Relaxed structures from a DFT study of an O vacancy in amorphous InGaZnO4 (cooled at 270 K/ps)

They can include metastable forms and reference structures, such as a clean host or a free molecule. Learned potentials proposed many of the starting structures, and made any amorphous part.

A periodic cell (Ga24In24O95Zn24), relaxed in HSE06:
167
Lattice="12.8965 0 0 0 12.8965 0 0 0 12.8965" pbc="T T T"
In 8.29 0.577 0.037
In 6.259 8.203 0.044
O 0.609 0.585 0.058
O 2.423 9.084 0.098
O 6.529 1.93 0.151
In 12.858 2.534 0.224
O 0.638 4.566 0.229
In 3.29 11.013 0.485
Zn 5.167 5.228 0.625
O 7.052 6.179 0.619
Ga 2.975 7.405 0.584
O 10.414 9.575 0.766
O 5.072 10.105 0.854
Zn 8.533 10.092 0.9
Ga 0.148 11.96 0.891
O 9.976 6.126 1.034
O 4.699 7.17 1.035
In 11.911 5.372 1.199
Zn 3.428 1.862 1.303
In 6.115 11.848 1.538
O 11.498 3.326 1.625
O 8.233 11.911 1.613
O 4.16 12.879 1.629
O 8.813 1.826 1.671
O 4.137 3.852 1.693
O 1.691 11.362 1.677
In 2.155 4.574 1.764
O 7.194 8.963 1.766
O 1.606 2.478 1.899
O 1.852 6.63 1.853
In 6.918 2.712 2.094
O 11.731 11.792 2.097
O 12.872 9.016 2.256
Zn 7.088 5.343 2.406
Ga 11.218 9.931 2.53
Ga 10.223 2.51 2.59
Zn 5.09 9.193 2.659
O 6.496 0.73 3.018
Zn 10.147 6.804 2.975
Zn 1.501 10.059 3.055
O 11.944 6.042 3.213
Zn 0.586 7.34 3.156
Zn 7.949 8.212 3.324
O 3.247 9.17 3.318
O 9.899 8.692 3.36
O 10.479 0.855 3.517
O 5.51 5.759 3.541
O 8.376 6.262 3.552
O 5.541 11.093 3.552
In 8.436 12.838 3.571
In 4.538 0.073 3.755
In 4.585 3.942 3.948
O 2.313 4.394 3.873
In 1.388 2.225 3.988
Ga 11.852 12.485 3.982
O 0.778 0.093 4.12
O 3.712 1.959 4.097
O 9.771 3.542 4.093
O 11.283 10.755 4.253
O 6.268 8.562 4.39
O 8.26 10.884 4.408
O 6.608 3.326 4.635
O 12.395 2.953 4.685
Zn 11.564 4.734 4.671
Ga 6.575 10.384 4.931
Ga 5.719 6.852 4.988
O 1.409 7.577 4.993
Ga 3.063 8.682 5.039
In 8.255 4.782 5.062
O 1.194 10.237 5.095
In 9.834 9.782 5.34
O 8.443 1.048 5.418
O 3.478 12.302 5.418
In 10.394 1.885 5.467
O 3.957 7.044 5.516
Ga 1.648 12.032 5.464
In 2.305 5.558 5.569
O 11.559 8.451 5.84
O 11.481 0.138 5.869
Ga 7.109 2.166 5.998
O 10.204 5.491 6.005
Zn 3.74 2.135 6.107
O 1.621 2.245 6.102
O 3.966 4.142 6.097
O 6.931 6.092 6.129
Ga 0.426 8.822 6.07
O 0.254 5.075 6.304
O 8.928 8.111 6.415
Ga 0.042 3.204 6.567
O 3.486 9.44 6.633
Ga 10.503 7.188 6.675
O 6.276 10.815 6.651
O 5.651 1.482 6.845
O 8.048 3.537 6.949
Zn 4.359 11.198 6.866
O 11.119 2.968 7.046
O 9.529 10.754 7.157
O 1.277 12.422 7.199
Zn 3.957 7.642 7.471
Ga 7.685 7.452 7.617
In 11.012 12.036 7.552
O 2.525 5.798 7.664
Zn 6.791 4.897 7.81
O 5.893 7.837 7.831
O 0.803 8.307 7.835
Zn 1.738 1.306 7.915
In 9.816 4.396 7.941
Zn 7.757 10.772 7.93
Ga 3.697 4.286 8.004
In 0.441 6.221 8.068
O 3.469 2.283 8.155
O 11.309 6.986 8.322
O 8.404 5.906 8.405
O 0.508 2.87 8.475
O 12.288 10.697 8.526
O 4.274 12.401 8.534
Ga 4.995 1.213 8.557
O 5.215 4.945 8.78
Ga 0.988 11.54 8.777
O 10.633 0.433 9.126
O 7.782 8.833 9.111
In 11.932 8.775 9.305
O 3.788 7.777 9.425
O 2.311 10.509 9.441
Ga 5.727 8.505 9.544
O 7.823 11.949 9.46
O 10.528 3.523 9.642
Zn 2.098 8.599 9.611
O 0.871 0.283 9.66
In 12.002 1.879 9.82
Ga 1.259 3.854 9.914
O 3.021 4.262 9.887
Ga 3.905 11.26 9.926
O 0.34 5.401 9.95
O 5.36 10.21 10.128
Ga 9.134 0.091 10.15
O 5.487 1.815 10.215
In 4.353 6.021 10.542
Ga 8.744 8.635 10.648
O 10.457 9.355 10.64
O 0.538 8.283 10.688
O 8.475 1.654 10.966
Zn 4.125 3.104 10.964
O 5.908 7.426 11.032
Zn 6.94 11.066 10.963
O 0.872 2.548 11.109
Ga 9.732 3.024 11.197
In 1.933 0.684 11.395
O 9.205 7.107 11.545
O 3.422 12.051 11.542
Zn 6.814 3.177 11.572
Zn 0.824 6.289 11.594
O 5.296 4.477 11.723
O 11.202 2.139 11.814
O 9.55 12.223 11.795
O 8.519 4.147 11.932
Zn 5.218 0.788 11.97
O 2.756 6.331 11.977
O 7.758 9.549 11.965
Zn 10.771 10.801 11.983
O 3.495 1.79 12.232
O 12.67 10.848 12.341
O 6.485 12.295 12.374
Ga 8.597 5.795 12.659
Zn 10.524 7.814 12.787
In 0.394 8.971 12.812
O 12.352 7.11 12.867
